Relaxed crystal structures

Li4MgAl (Immm), relaxed in r2SCAN:
{"group": "Immm", "cell": {"a": 4.731, "b": 5.676, "c": 8.025}, "sites": [["Li", "8l", 0, 0.2461, 0.3341], ["Mg", "2a", 0, 0, 0], ["Al", "2d", 0.5, 0, 0.5]]}

Li3MgB4 (P-6m2), relaxed in r2SCAN:
{"group": "P-6m2", "cell": {"a": 3.038, "c": 12.184}, "sites": [["Mg", "1a", 0, 0, 0], ["B", "2h", "1/3", "2/3", 0.145], ["B", "2i", "2/3", "1/3", 0.145], ["Li", "2g", 0, 0, 0.2669], ["Li", "1d", "1/3", "2/3", 0.5]]}

LiB (P63/mmc), relaxed in r2SCAN:
{"group": "P6_3/mmc", "cell": {"a": 3.036, "c": 11.75}, "sites": [["B", "2b", 0, 0, 0.25], ["B", "2c", "1/3", "2/3", 0.25], ["Li", "4f", "1/3", "2/3", 0.63]]}

Li2MgB2 (P-6m2), relaxed in r2SCAN:
{"group": "P-6m2", "cell": {"a": 3.025, "c": 8.576}, "sites": [["B", "1c", "1/3", "2/3", 0], ["B", "1e", "2/3", "1/3", 0], ["Li", "2g", 0, 0, 0.1706], ["Mg", "1d", "1/3", "2/3", 0.5]]}

Li3MgB5 (P-3m1), relaxed in r2SCAN:
{"group": "P-3m1", "cell": {"a": 3.039, "c": 25.155}, "sites": [["B", "2d", "1/3", "2/3", 0], ["Li", "2c", 0, 0, 0.0563], ["Li", "2d", "1/3", "2/3", 0.182], ["B", "2c", 0, 0, 0.2394], ["B", "2d", "1/3", "2/3", 0.7606], ["Mg", "2d", "1/3", "2/3", 0.3096], ["B", "2c", 0, 0, 0.3798], ["B", "2d", "1/3", "2/3", 0.6202], ["Li", "2d", "1/3", "2/3", 0.4379]]}

Li3MgPb4 (Im-3m), relaxed in r2SCAN:
{"group": "Im-3m", "cell": {"a": 7.189}, "sites": [["Mg", "2a", 0, 0, 0], ["Li", "6b", 0, 0.5, 0.5], ["Pb", "8c", 0.25, 0.25, 0.25]]}

Li3MgSn4 (Im-3m), relaxed in r2SCAN:
{"group": "Im-3m", "cell": {"a": 6.984}, "sites": [["Mg", "2a", 0, 0, 0], ["Li", "6b", 0, 0.5, 0.5], ["Sn", "8c", 0.25, 0.25, 0.25]]}

Li3MgSn4 (P4/mmm), relaxed in PBEsol:
{"group": "P4/mmm", "cell": {"a": 4.447, "c": 8.5}, "sites": [["Mg", "1a", 0, 0, 0], ["Li", "1c", 0.5, 0.5, 0], ["Li", "1b", 0, 0, 0.5], ["Li", "1d", 0.5, 0.5, 0.5], ["Sn", "4i", 0, 0.5, 0.2542]]}

Li5MgSi2 (P-4m2), relaxed in PBEsol:
{"group": "P-4m2", "cell": {"a": 4.366, "c": 6.318}, "sites": [["Mg", "1a", 0, 0, 0], ["Li", "1b", 0.5, 0.5, 0], ["Li", "1c", 0.5, 0.5, 0.5], ["Li", "1d", 0, 0, 0.5], ["Si", "2g", 0, 0.5, 0.259], ["Li", "2g", 0, 0.5, 0.7225]]}

Li2MgAl3 (I41/amd), relaxed in PBEsol:
{"group": "I4_1/amd", "origin": 1, "cell": {"a": 4.623, "c": 19.054}, "sites": [["Al", "4a", 0, 0, 0], ["Al", "8e", 0, 0, 0.3345], ["Mg", "4b", 0, 0, 0.5], ["Li", "8e", 0, 0, 0.1632]]}

Li2MgPb3 (P-3m1), relaxed in r2SCAN:
{"group": "P-3m1", "cell": {"a": 5.117, "c": 6.26}, "sites": [["Mg", "1a", 0, 0, 0], ["Li", "2d", "1/3", "2/3", 0.3283], ["Pb", "1b", 0, 0, 0.5], ["Pb", "2d", "1/3", "2/3", 0.8259]]}

Li3MgB4 (P-6m2), relaxed in r2SCAN:
{"group": "P-6m2", "cell": {"a": 3.995, "c": 6.313}, "sites": [["Mg", "1c", "1/3", "2/3", 0], ["Li", "1d", "1/3", "2/3", 0.5], ["Li", "2i", "2/3", "1/3", 0.2806], ["B", "2g", 0, 0, 0.1262], ["B", "2g", 0, 0, 0.3764]]}
